Relaxed structures from a DFT study of these cases:
- an O vacancy with added 2 H near the interface of amorphous Al2O3 on bixbyite In2O3(001)
- an O vacancy near the interface of amorphous Al2O3 on bixbyite In2O3(001)

They can include metastable forms and reference structures, such as a clean host or a free molecule. Learned potentials proposed many of the starting structures, and made any amorphous part.

A periodic cell (Al44H2In48O137, charge +2), relaxed in r2SCAN:
231
Lattice="10.1571 0 0 0 10.1571 0 0 0 26.5713" pbc="T T T"
O 8.826 6.363 0.019
O 6.455 4.078 0.135
O 1.786 4.319 0.057
O 3.814 9.587 0.311
In 2.679 7.908 1.006
In 7.804 2.7 1.135
In 0.039 4.931 1.116
In 0.161 9.884 1.054
In 5.259 0.607 1.234
In 2.662 2.776 1.196
In 7.591 7.79 1.152
In 5.349 5.48 1.292
O 9.288 1.266 2.085
O 1.215 6.451 2.072
O 6.274 9.126 2.129
O 4.132 4.074 2.179
O 3.996 6.845 2.331
O 1.676 9.239 2.411
O 3.616 1.37 2.525
O 8.691 4.137 2.499
O 6.788 6.373 2.54
O 9.056 8.687 2.467
O 6.46 1.762 2.623
O 1.322 3.672 2.616
In 7.792 0.138 3.327
In 2.635 5.269 3.305
In 0.456 7.771 3.631
In 4.87 2.709 3.747
In 9.95 2.692 3.68
In 5.505 7.788 3.683
In 2.64 0.182 4.003
In 7.762 5.236 4.077
O 1.321 1.729 4.819
O 6.406 3.687 4.82
O 9.088 6.819 4.793
O 3.973 8.741 4.757
O 8.717 1.279 4.857
O 3.624 4.156 4.888
O 1.699 6.375 4.854
O 6.769 9.203 4.859
O 6.29 6.449 5.244
O 1.224 9.12 5.196
O 4.075 1.35 5.265
O 9.18 4.035 5.262
In 0.125 0.496 6.21
In 2.659 2.713 6.219
In 7.746 2.693 6.221
In 5.193 4.903 6.238
In 0.135 5.589 6.214
In 2.644 7.786 6.21
In 7.735 7.781 6.209
In 5.199 9.972 6.208
O 6.312 1.356 7.18
O 1.244 4.051 7.194
O 4.069 6.439 7.205
O 9.167 9.113 7.177
O 6.767 4.115 7.55
O 8.707 6.354 7.548
O 3.622 9.201 7.545
O 1.697 1.274 7.57
O 9.086 1.715 7.629
O 1.319 6.816 7.639
O 6.389 8.743 7.626
O 3.997 3.659 7.667
In 7.735 0.151 8.391
In 2.66 5.243 8.426
In 0.477 2.689 8.738
In 4.849 7.783 8.746
In 5.539 2.684 8.758
In 9.926 7.773 8.752
In 2.65 0.151 9.097
In 7.747 5.223 9.075
O 9.09 3.64 9.837
O 6.389 6.798 9.846
O 6.756 1.241 9.939
O 4 1.708 9.94
O 1.309 8.737 9.888
O 8.69 9.194 9.945
O 1.702 4.114 9.962
O 3.624 6.359 9.996
O 6.336 4.03 10.293
O 9.164 6.42 10.324
O 4.074 9.132 10.316
O 1.229 1.35 10.352
In 7.748 2.658 11.242
In 5.188 0.494 11.322
In 2.666 2.671 11.309
In 0.118 4.864 11.253
In 5.228 5.566 11.267
In 2.682 7.81 11.299
In 7.699 7.762 11.266
In 0.099 9.966 11.284
O 4.127 4.006 12.197
O 1.242 6.407 12.305
O 6.227 9.066 12.272
O 9.129 1.305 12.356
O 8.703 4.075 12.555
O 6.779 6.314 12.618
O 1.703 9.201 12.648
O 6.401 1.763 12.659
O 1.337 3.631 12.706
O 9.078 8.705 12.657
O 3.99 6.872 12.79
O 3.622 1.295 12.877
In 7.635 0.039 13.428
In 2.686 5.22 13.351
In 9.928 2.704 13.815
In 0.435 7.751 13.772
In 4.92 2.715 13.882
In 5.553 7.573 13.987
In 7.856 5.223 14.108
In 2.505 0.185 14.265
O 3.802 4.332 14.821
O 7.009 8.759 14.881
O 0.994 1.512 15.028
O 9.088 6.811 14.97
O 6.688 3.394 15.121
O 5.678 0.993 15.215
O 8.605 0.989 15.19
O 9.426 4.223 15.163
O 1.669 6.404 15.247
O 6.206 5.987 15.313
O 1.163 9.046 15.343
O 3.832 8.682 15.564
Al 7.138 1.79 15.789
Al 10.099 0.149 16.015
Al 0.285 5.384 16.002
Al 8.084 7.943 15.978
O 3.25 1.154 16.24
Al 4.633 0.018 16.267
Al 2.389 7.744 16.337
O 1.578 3.981 16.398
Al 6.148 4.59 16.363
Al 3.179 4.753 16.41
Al 1.809 2.174 16.678
O 9.27 8.929 16.875
O 4.67 3.907 17.127
O 0.619 1.028 17.413
O 3.089 6.197 17.43
O 7.186 7.499 17.402
O 7.239 1.936 17.531
O 7.513 4.679 17.505
O 9.832 6.221 17.48
O 5.578 9.784 17.687
O 1.653 8.393 17.893
H 9.833 4.666 18.335
Al 10.044 7.91 18.286
Al 7.885 6.208 18.389
O 2.416 2.749 18.473
Al 4.166 3.102 18.61
Al 7.926 3.25 18.587
Al 6.016 8.159 18.644
Al 6.561 0.747 18.727
O 9.711 3.775 18.763
Al 0.94 0.452 19.026
O 4.284 7.847 19.033
Al 3.342 6.109 19.329
Al 2.75 8.605 19.312
O 5.062 1.73 19.367
O 6.456 6.546 19.457
O 9.951 9.328 19.514
O 2.623 0.166 19.616
O 4.314 4.522 19.639
O 9.027 6.937 19.648
O 7.028 9.414 19.617
Al 1.14 3.417 19.661
H 0.421 1.716 19.784
O 6.832 3.9 19.79
O 7.91 1.727 19.883
O 1.941 4.945 20.103
O 2.16 7.308 20.299
Al 5.995 5.316 20.63
Al 8.508 9.375 20.617
Al 4.004 0.941 20.717
Al 6.467 2.61 20.983
Al 9.054 2.069 21.284
O 3.108 2.429 21.346
O 0.355 3.088 21.326
O 4.352 6.199 21.258
Al 3.76 4.219 21.422
Al 8.655 6.572 21.376
Al 1.697 6.095 21.616
O 5.596 1.19 21.705
O 9.211 0.388 21.843
O 7.345 5.547 21.834
O 3.758 9.479 21.759
O 5.453 3.902 21.863
O 7.998 8.186 21.869
O 10.136 5.911 22.148
O 7.799 2.846 22.189
Al 4.006 7.683 22.192
Al 1.672 2.835 22.515
O 2.433 4.571 22.565
O 1.466 1.008 22.899
O 2.436 7.275 22.885
Al 2.946 0.074 23.136
Al 7.012 4.203 23.156
Al 10.131 0.096 23.354
Al 6.985 8.254 23.37
Al 5.756 1.201 23.467
O 5.252 7.71 23.492
Al 10.106 4.961 23.71
O 0.128 8.61 23.938
O 4.09 1.04 24.047
O 0.785 3.358 24.039
O 6.886 9.994 23.96
O 6.199 2.729 24.196
O 8.491 4.669 24.241
O 6.167 5.355 24.244
O 7.988 7.356 24.479
Al 1.769 7.828 24.52
O 2.555 9.41 24.582
O 9.393 1.06 24.691
O 0.904 6.083 24.723
Al 4.912 6.425 24.89
O 4.076 4.673 25.262
Al 7.527 5.783 25.334
Al 7.884 0.345 25.369
Al 0.286 2.363 25.443
Al 2.421 5.266 25.354
Al 9.488 7.793 25.421
Al 5.262 3.353 25.549
O 3.192 6.931 25.521
Al 3.215 0.583 25.679
O 1.576 1.354 26.286
O 6.047 6.779 26.312
O 0.908 8.225 26.332
O 8.604 9.163 26.303
O 4.218 2.085 26.391
O 6.915 1.163 26.521
O 9.465 3.241 26.559

A periodic cell (Al44H2In48O137), relaxed in r2SCAN:
231
Lattice="10.1571 0 0 0 10.1571 0 0 0 26.5713" pbc="T T T"
O 1.789 4.309 0.037
O 8.829 6.376 0.027
O 6.492 4.131 0.077
O 3.829 9.622 0.275
In 2.705 7.94 1.022
In 7.821 2.718 1.127
In 0.055 4.939 1.138
In 0.161 9.896 1.066
In 5.271 0.627 1.228
In 2.677 2.782 1.194
In 7.602 7.808 1.171
In 5.377 5.496 1.319
O 9.29 1.287 2.068
O 1.239 6.471 2.054
O 6.276 9.142 2.122
O 4.15 4.08 2.157
O 4.016 6.86 2.329
O 1.69 9.259 2.394
O 3.63 1.378 2.506
O 8.697 4.148 2.488
O 6.815 6.387 2.542
O 9.07 8.704 2.462
O 6.473 1.787 2.602
O 1.332 3.688 2.602
In 7.794 0.155 3.337
In 2.654 5.282 3.313
In 0.465 7.775 3.639
In 9.966 2.7 3.687
In 5.514 7.799 3.702
In 4.885 2.716 3.751
In 2.655 0.191 4.006
In 7.776 5.239 4.09
O 1.337 1.734 4.811
O 6.422 3.69 4.821
O 9.097 6.824 4.791
O 3.975 8.751 4.757
O 8.733 1.285 4.856
O 3.637 4.158 4.879
O 1.703 6.377 4.851
O 6.779 9.211 4.859
O 6.301 6.452 5.242
O 1.231 9.123 5.186
O 4.091 1.357 5.256
O 9.196 4.036 5.257
In 0.136 0.492 6.216
In 2.671 2.713 6.225
In 7.757 2.694 6.231
In 5.204 4.908 6.245
In 0.146 5.587 6.222
In 2.652 7.787 6.215
In 7.748 7.784 6.217
In 5.207 9.979 6.22
O 6.322 1.357 7.19
O 1.251 4.044 7.205
O 4.076 6.439 7.201
O 9.182 9.109 7.192
O 3.633 9.201 7.549
O 1.708 1.267 7.57
O 9.095 1.712 7.633
O 6.774 4.115 7.557
O 8.718 6.347 7.552
O 1.331 6.812 7.647
O 6.401 8.743 7.63
O 4.005 3.658 7.669
In 7.748 0.146 8.403
In 2.666 5.232 8.434
In 0.487 2.677 8.745
In 4.86 7.775 8.745
In 5.545 2.683 8.767
In 9.935 7.761 8.762
In 2.659 0.141 9.1
In 7.757 5.218 9.08
O 4.007 1.698 9.943
O 9.101 3.628 9.851
O 6.4 6.793 9.854
O 1.317 8.725 9.907
O 6.77 1.234 9.952
O 1.713 4.093 9.992
O 3.635 6.34 9.989
O 8.697 9.184 9.968
O 6.354 4.022 10.313
O 9.171 6.408 10.341
O 4.081 9.117 10.329
O 1.227 1.329 10.364
In 7.774 2.648 11.247
In 5.199 0.485 11.317
In 2.664 2.635 11.325
In 0.127 4.843 11.262
In 5.239 5.564 11.268
In 7.704 7.749 11.276
In 2.683 7.783 11.289
In 0.104 9.941 11.297
O 4.139 3.981 12.198
O 1.239 6.376 12.309
O 6.248 9.073 12.287
O 9.157 1.28 12.39
O 8.75 4.044 12.596
O 6.772 6.315 12.647
O 6.436 1.762 12.664
O 4.002 6.849 12.749
O 9.073 8.677 12.697
O 1.664 9.134 12.694
O 1.374 3.598 12.776
O 3.62 1.273 12.881
In 2.727 5.211 13.331
In 7.654 0.044 13.45
In 9.991 2.628 13.848
In 4.925 2.713 13.83
In 0.408 7.677 13.769
In 5.516 7.693 13.963
In 7.84 5.199 14.095
In 2.591 0.014 14.259
O 3.942 4.419 14.839
O 7.063 8.794 14.914
O 9.084 6.709 15.035
O 1.062 1.327 15.071
O 6.666 3.509 15.1
O 4.113 8.954 15.124
O 8.652 1.044 15.227
O 5.754 1.13 15.201
O 1.696 6.16 15.197
O 9.357 4.076 15.25
O 6.274 6.163 15.385
O 1.158 8.838 15.493
Al 7.201 1.92 15.75
Al 10.086 0.083 16.041
Al 0.273 5.231 15.977
Al 7.996 7.84 16
Al 4.732 0.091 16.173
Al 6.022 4.688 16.288
Al 3.092 4.819 16.319
O 3.334 1.161 16.405
O 1.597 3.852 16.361
Al 1.699 7.422 16.635
Al 1.857 2.071 16.699
O 9.173 8.913 16.906
O 4.59 4.061 17.204
O 0.224 6.492 17.285
O 2.906 6.213 17.439
O 0.554 1.023 17.482
O 7.172 1.993 17.503
O 7.425 4.733 17.472
O 7.203 7.477 17.549
O 5.597 9.806 17.642
H 9.892 2.533 18.043
O 1.492 8.556 18.164
Al 9.825 7.866 18.352
O 2.32 2.792 18.55
Al 7.813 3.298 18.535
O 9.66 3.368 18.526
Al 4.059 3.181 18.641
Al 7.54 6.097 18.588
Al 6.481 0.809 18.707
Al 5.954 8.244 18.655
O 4.233 7.853 18.9
Al 0.845 0.21 19.048
Al 3.163 6.111 19.247
O 5.005 1.813 19.357
Al 2.812 8.678 19.394
Al 1.048 3.632 19.526
O 8.961 6.639 19.555
O 6.291 6.674 19.647
O 9.715 9.182 19.612
O 2.578 0.218 19.709
O 4.121 4.583 19.742
O 6.872 9.489 19.683
O 6.859 4.07 19.797
H 0.155 1.357 19.914
O 7.773 1.769 19.856
O 1.643 5.215 19.901
O 2.394 7.371 20.465
Al 8.329 9.451 20.704
Al 4.021 0.996 20.752
Al 5.975 5.41 20.826
Al 6.53 2.657 20.982
Al 9.112 2.04 21.14
O 0.399 3.107 21.14
Al 8.659 6.564 21.364
O 3.186 2.447 21.473
Al 3.838 4.244 21.562
Al 1.669 6.148 21.622
O 4.445 6.125 21.56
O 5.647 1.22 21.689
O 7.942 8.156 21.85
O 3.792 9.502 21.779
O 9.089 0.415 21.889
O 5.526 3.882 21.88
O 7.382 5.562 21.912
O 7.917 2.904 22.115
O 10.123 5.956 22.165
Al 3.967 7.688 22.241
Al 1.637 2.843 22.417
O 2.338 4.606 22.397
O 1.416 1.008 22.815
O 2.401 7.295 22.944
Al 2.92 0.117 23.116
Al 7.096 4.177 23.191
Al 10.093 0.116 23.349
Al 6.971 8.236 23.402
Al 5.766 1.191 23.456
O 5.237 7.746 23.546
Al 10.114 4.985 23.726
O 0.095 8.629 23.931
O 4.094 1.062 24.016
O 0.77 3.359 23.951
O 6.897 9.99 23.955
O 6.249 2.718 24.169
O 8.516 4.663 24.279
O 6.18 5.324 24.25
O 7.985 7.328 24.48
Al 1.752 7.875 24.563
O 2.529 9.463 24.565
O 9.397 1.086 24.692
O 0.914 6.087 24.734
Al 4.919 6.426 24.88
O 4.042 4.679 25.133
Al 7.893 0.363 25.37
Al 0.307 2.398 25.418
Al 2.428 5.319 25.401
Al 7.513 5.754 25.388
Al 9.468 7.799 25.427
Al 5.281 3.4 25.497
O 3.206 6.958 25.553
Al 3.232 0.631 25.66
O 1.612 1.407 26.228
O 6.042 6.776 26.303
O 0.908 8.233 26.307
O 8.594 9.171 26.291
O 4.249 2.132 26.353
O 6.919 1.193 26.501
O 9.481 3.265 26.537

A periodic cell (Al44H2In48O137, charge +4), relaxed in r2SCAN:
231
Lattice="10.1571 0 0 0 10.1571 0 0 0 26.5713" pbc="T T T"
O 6.642 4.181 0.099
O 3.854 9.418 0.272
In 0.049 4.902 1.015
In 2.635 7.841 1.026
In 0.214 9.927 1.032
In 2.792 2.8 1.075
In 5.256 0.531 1.249
In 7.83 2.718 1.196
In 5.258 5.463 1.177
In 7.616 7.775 1.204
O 1.226 6.376 1.974
O 9.309 1.282 2.076
O 6.304 9.114 2.134
O 4.173 4.022 2.195
O 3.971 6.803 2.309
O 1.359 3.666 2.385
O 9.089 8.699 2.429
O 1.677 9.2 2.389
O 3.622 1.333 2.48
O 8.758 4.166 2.485
O 6.738 6.328 2.495
O 6.469 1.74 2.608
In 7.817 0.142 3.337
In 2.649 5.227 3.287
In 10 2.717 3.637
In 0.46 7.757 3.609
In 4.885 2.681 3.746
In 5.503 7.754 3.669
In 2.649 0.18 3.977
In 7.758 5.238 4.044
O 3.981 8.733 4.726
O 8.748 1.3 4.832
O 1.348 1.763 4.767
O 6.416 3.687 4.8
O 1.695 6.375 4.791
O 9.084 6.827 4.758
O 6.774 9.198 4.839
O 3.621 4.149 4.872
O 4.076 1.34 5.245
O 9.204 4.045 5.22
O 6.301 6.448 5.226
O 1.233 9.133 5.162
In 0.136 0.511 6.181
In 2.67 2.717 6.209
In 7.766 2.711 6.197
In 5.201 4.91 6.218
In 0.133 5.597 6.192
In 2.651 7.794 6.179
In 7.74 7.79 6.192
In 5.21 9.972 6.19
O 6.318 1.373 7.149
O 9.174 9.129 7.146
O 1.253 4.066 7.177
O 4.075 6.454 7.182
O 1.703 1.283 7.542
O 6.777 4.131 7.534
O 8.715 6.371 7.529
O 3.623 9.215 7.529
O 9.099 1.731 7.602
O 4.005 3.675 7.641
O 1.323 6.832 7.598
O 6.394 8.755 7.614
In 7.738 0.179 8.356
In 2.67 5.261 8.395
In 0.485 2.706 8.712
In 5.547 2.708 8.727
In 4.84 7.808 8.731
In 9.939 7.799 8.715
In 2.659 0.174 9.081
In 7.743 5.252 9.055
O 9.095 3.677 9.788
O 6.378 6.82 9.839
O 6.756 1.276 9.916
O 4 1.765 9.932
O 1.315 8.746 9.883
O 8.705 9.237 9.906
O 1.733 4.136 9.953
O 3.612 6.379 9.984
O 1.245 1.377 10.328
O 6.309 4.069 10.292
O 9.171 6.465 10.312
O 4.068 9.166 10.322
In 7.745 2.695 11.197
In 0.148 4.901 11.195
In 7.684 7.829 11.195
In 0.103 10.002 11.24
In 5.173 0.567 11.308
In 2.676 2.699 11.321
In 5.205 5.597 11.266
In 2.679 7.829 11.298
O 6.254 9.153 12.213
O 9.154 1.349 12.312
O 4.158 4.062 12.363
O 1.227 6.415 12.382
O 8.733 4.12 12.459
O 6.734 6.424 12.63
O 9.029 8.743 12.623
O 6.4 1.829 12.664
O 1.353 3.677 12.68
O 1.662 9.214 12.655
O 3.982 6.848 12.759
O 3.599 1.358 12.867
In 7.652 0.149 13.39
In 2.689 5.243 13.427
In 0.355 7.793 13.696
In 9.963 2.746 13.759
In 4.877 2.758 13.929
In 7.891 5.313 13.933
In 5.504 7.836 13.857
In 2.544 0.138 14.261
O 7.027 8.927 14.862
O 6.713 3.686 15.011
O 4.157 9.059 14.951
O 8.622 1.245 15.091
O 1.055 1.616 15.08
O 3.332 4.184 15.138
O 9.343 4.244 15.062
O 9.126 6.814 15.088
O 5.736 1.324 15.308
O 0.899 9.136 15.316
O 6.55 6.378 15.51
O 1.944 6.586 15.492
Al 7.222 2.103 15.753
Al 7.867 7.873 15.946
Al 9.957 0.36 15.994
Al 4.77 0.092 16.109
O 3.263 1.03 16.271
Al 6.44 4.839 16.352
Al 2.546 5.166 16.373
Al 9.723 5.34 16.375
Al 1.212 7.83 16.535
Al 1.928 2.12 16.671
O 9.051 9.166 16.839
O 1.013 4.29 16.889
O 5.232 4.129 17.282
O 8.097 4.817 17.392
O 0.015 6.814 17.42
O 0.546 1.206 17.475
O 7.43 2.045 17.51
O 5.681 9.766 17.552
O 7.509 7.497 17.71
O 1.695 8.834 17.904
O 2.724 5.643 18.077
O 2.653 2.95 18.18
Al 9.193 8.081 18.358
Al 4.385 3.286 18.491
Al 6.554 0.821 18.631
Al 0.959 0.097 18.736
Al 8.239 3.13 18.705
Al 1.547 4.321 18.713
Al 6.032 8.226 18.652
Al 7.679 5.884 18.8
O 4.278 7.871 18.899
O 9.965 3.691 19.152
O 5.08 1.787 19.275
Al 2.816 8.701 19.267
Al 3.58 6.209 19.543
O 6.219 6.554 19.478
O 9.695 9.472 19.518
O 6.917 9.481 19.627
O 2.52 0.262 19.673
O 7.192 4.163 19.736
O 8.912 6.794 19.729
O 4.407 4.512 19.779
O 7.795 1.652 19.902
H 10.043 3.522 20.126
O 2.168 7.376 20.189
O 2.051 4.872 20.555
Al 4.056 1.03 20.667
Al 5.93 5.357 20.749
Al 8.323 9.895 20.699
H 0.528 1.884 20.858
Al 6.67 2.646 20.998
O 4.356 6.279 21.306
O 3.164 2.4 21.413
O 0.382 2.661 21.406
Al 3.709 4.17 21.522
Al 1.516 6.357 21.476
Al 8.55 6.763 21.473
O 5.665 1.266 21.691
O 3.79 9.488 21.684
O 5.528 3.924 21.839
O 7.959 8.42 21.842
O 7.225 5.749 21.933
O 9.21 0.524 22.073
O 10.047 5.988 22.143
Al 3.994 7.74 22.234
O 7.837 3.029 22.294
Al 1.817 2.74 22.592
Al 9.263 2.217 22.747
O 2.373 7.251 22.778
O 1.518 0.958 23.016
Al 3.004 0.016 23.112
O 2.789 4.193 23.184
Al 6.855 4.329 23.218
Al 7.007 8.405 23.371
Al 0.07 10.11 23.43
Al 5.72 1.27 23.468
O 5.264 7.9 23.486
O 0.348 3.277 23.715
Al 9.965 5.062 23.721
O 0.136 8.479 23.934
O 4.092 0.98 24.049
O 6.895 10.117 23.975
O 6.125 2.807 24.203
O 8.353 4.772 24.261
O 5.962 5.441 24.307
O 9.373 1.197 24.515
O 7.927 7.414 24.479
Al 1.782 7.658 24.532
O 2.619 9.247 24.5
O 0.981 5.923 24.672
Al 4.997 6.766 24.908
Al 2.642 4.936 24.995
O 3.258 6.72 25.252
Al 7.904 0.455 25.371
Al 7.415 5.789 25.431
Al 9.446 7.819 25.447
Al 0.477 2.511 25.518
Al 3.219 0.422 25.669
Al 5.371 3.246 25.73
O 4.135 4.5 25.944
O 1.704 3.772 26.016
O 1.53 1.137 26.225
O 6.075 6.917 26.344
O 0.952 8.119 26.269
O 8.682 9.28 26.261
O 4.27 1.891 26.394
O 6.896 1.281 26.485
O 9.422 3.242 26.511
O 8.82 6.403 26.568

A periodic cell (Al44H2In48O137, charge +4), relaxed in r2SCAN:
231
Lattice="10.1571 0 0 0 10.1571 0 0 0 26.5713" pbc="T T T"
O 8.805 6.484 0.012
O 6.445 4.13 0.178
O 3.807 9.628 0.232
In 2.667 7.98 1.024
In 5.251 0.625 1.237
In 7.768 2.74 1.176
In 2.74 2.85 1.237
In 10.106 4.985 1.151
In 7.55 7.853 1.185
In 0.069 9.867 1.2
In 5.348 5.551 1.298
O 1.223 6.456 1.973
O 9.265 1.325 2.091
O 6.245 9.172 2.142
O 4.124 4.133 2.166
O 3.982 6.897 2.314
O 1.665 9.264 2.432
O 3.601 1.39 2.495
O 1.296 3.735 2.48
O 8.666 4.178 2.522
O 6.779 6.421 2.549
O 9.011 8.704 2.519
O 6.427 1.793 2.623
In 2.638 5.321 3.323
In 7.746 0.193 3.398
In 9.95 2.747 3.704
In 0.442 7.792 3.683
In 5.492 7.82 3.731
In 4.867 2.742 3.788
In 2.634 0.219 4.041
In 7.742 5.279 4.119
O 1.327 1.79 4.788
O 6.402 3.722 4.826
O 1.677 6.416 4.821
O 9.072 6.851 4.804
O 3.948 8.774 4.754
O 8.721 1.332 4.86
O 3.608 4.184 4.865
O 6.742 9.232 4.876
O 1.21 9.164 5.196
O 4.067 1.379 5.254
O 9.182 4.075 5.256
O 6.28 6.482 5.253
In 0.12 0.537 6.24
In 2.652 2.746 6.249
In 2.634 7.824 6.237
In 7.747 2.739 6.259
In 5.189 4.939 6.271
In 0.116 5.618 6.253
In 7.723 7.815 6.253
In 5.184 10.011 6.253
O 6.31 1.398 7.175
O 1.238 4.08 7.198
O 4.054 6.476 7.187
O 9.159 9.148 7.175
O 3.609 9.239 7.546
O 1.695 1.299 7.561
O 9.09 1.756 7.634
O 6.769 4.161 7.556
O 8.697 6.384 7.556
O 1.304 6.848 7.623
O 6.374 8.783 7.636
O 4.001 3.692 7.652
In 7.732 0.189 8.416
In 2.652 5.269 8.441
In 0.48 2.715 8.774
In 5.539 2.721 8.783
In 4.839 7.809 8.772
In 9.926 7.805 8.774
In 2.645 0.175 9.12
In 7.747 5.259 9.107
O 6.391 6.829 9.841
O 6.759 1.288 9.937
O 3.993 1.741 9.918
O 9.09 3.674 9.857
O 1.313 8.751 9.902
O 8.7 9.225 9.938
O 1.708 4.13 9.973
O 3.616 6.384 9.967
O 1.23 1.365 10.35
O 6.338 4.067 10.303
O 9.179 6.446 10.331
O 4.059 9.153 10.326
In 5.178 0.527 11.323
In 2.677 2.679 11.34
In 7.758 2.706 11.266
In 0.129 4.886 11.282
In 5.223 5.597 11.283
In 2.67 7.806 11.318
In 7.703 7.797 11.268
In 0.101 9.991 11.301
O 4.144 4.025 12.233
O 6.255 9.116 12.24
O 9.149 1.348 12.358
O 1.226 6.41 12.364
O 6.41 1.807 12.64
O 8.746 4.104 12.612
O 6.788 6.361 12.611
O 1.338 3.637 12.71
O 4.006 6.829 12.707
O 9.068 8.755 12.655
O 1.655 9.178 12.682
O 3.622 1.279 12.826
In 7.637 0.108 13.423
In 2.71 5.221 13.399
In 9.99 2.692 13.84
In 0.383 7.741 13.776
In 4.899 2.711 13.873
In 5.528 7.707 13.912
In 7.878 5.296 14.095
In 2.613 0.033 14.256
O 3.523 3.977 14.896
O 8.978 6.911 14.922
O 6.994 8.912 14.911
O 4.173 8.964 14.979
O 1.121 1.446 15.062
O 6.722 3.565 15.076
O 8.716 1.105 15.169
O 5.836 1.198 15.182
O 9.37 4.109 15.29
O 6.157 6.135 15.308
O 2.196 6.272 15.289
O 1.144 8.871 15.487
Al 7.281 1.991 15.732
Al 4.853 0.036 16.042
Al 10.138 0.189 16.017
Al 8.037 8.027 15.951
O 3.394 1.049 16.25
Al 6.18 4.732 16.308
Al 3.074 4.975 16.302
Al 2.011 2.056 16.643
Al 1.689 7.346 16.635
Al 9.982 4.805 16.736
O 1.524 4.006 16.784
O 9.184 9.061 16.913
O 4.719 4.179 17.125
O 0.135 6.519 17.273
O 7.662 4.759 17.432
O 0.674 1.094 17.465
O 7.307 2.021 17.495
O 7.271 7.494 17.452
O 5.67 9.753 17.526
O 2.874 6.153 17.687
O 1.485 8.572 18.145
Al 9.797 8.023 18.341
O 2.633 2.671 18.402
O 9.803 3.817 18.42
Al 4.329 3.14 18.493
Al 8.1 3.239 18.543
Al 7.702 6.165 18.499
Al 6.559 0.752 18.613
Al 5.989 8.211 18.563
Al 1.419 3.938 18.687
Al 1.002 0.137 18.855
O 4.292 7.877 19.002
O 5.092 1.703 19.24
Al 3.475 6.126 19.411
Al 2.802 8.62 19.404
O 6.312 6.515 19.455
O 9.002 6.837 19.545
O 6.854 9.396 19.596
O 9.76 9.466 19.566
O 2.589 0.192 19.684
O 4.386 4.448 19.691
O 7.089 3.902 19.82
O 7.828 1.479 19.882
O 1.904 4.953 20.027
O 2.315 7.317 20.429
Al 8.284 9.865 20.549
Al 4.135 0.958 20.616
Al 6.063 5.265 20.66
H 10.046 3.431 20.901
Al 6.812 2.533 20.996
O 0.3 2.648 21.287
O 4.397 6.127 21.29
Al 8.637 6.737 21.321
O 3.267 2.335 21.443
Al 3.903 4.118 21.448
Al 1.726 6.044 21.574
O 5.718 1.214 21.667
O 3.826 9.466 21.691
O 7.391 5.638 21.842
O 7.962 8.341 21.788
O 5.621 3.87 21.855
O 9.11 0.407 22.031
O 10.136 5.963 22.082
Al 4.001 7.655 22.146
Al 1.76 2.813 22.337
O 7.939 2.882 22.366
O 2.458 4.49 22.485
H 9.341 9.778 22.556
Al 9.393 2.021 22.768
O 2.469 7.19 22.917
Al 3.012 0.152 22.986
O 1.491 1.102 23.003
Al 6.987 4.281 23.174
Al 6.974 8.353 23.309
Al 5.792 1.269 23.427
O 5.23 7.782 23.482
O 0.441 3.336 23.727
Al 10.009 5.094 23.652
O 4.154 0.99 24.012
O 0.143 8.697 24.039
O 6.894 10.078 23.953
O 6.16 2.796 24.209
O 6.116 5.431 24.24
O 8.443 4.791 24.279
O 2.466 9.465 24.448
Al 0.781 0.158 24.452
O 7.972 7.469 24.454
Al 1.771 7.767 24.482
O 9.39 1.241 24.564
O 0.923 6.039 24.719
Al 4.901 6.534 24.898
Al 7.884 0.462 25.336
Al 7.482 5.918 25.322
O 4.103 4.764 25.426
Al 2.437 5.272 25.378
Al 0.438 2.739 25.497
O 3.146 6.976 25.537
Al 9.434 7.907 25.457
Al 3.315 0.64 25.598
Al 5.282 3.408 25.595
O 1.485 1.232 25.819
O 1.68 3.934 26.225
O 6.046 6.868 26.306
O 0.9 8.347 26.345
O 8.614 9.31 26.305
O 4.163 2.129 26.355
O 6.878 1.25 26.492
O 9.389 3.346 26.561
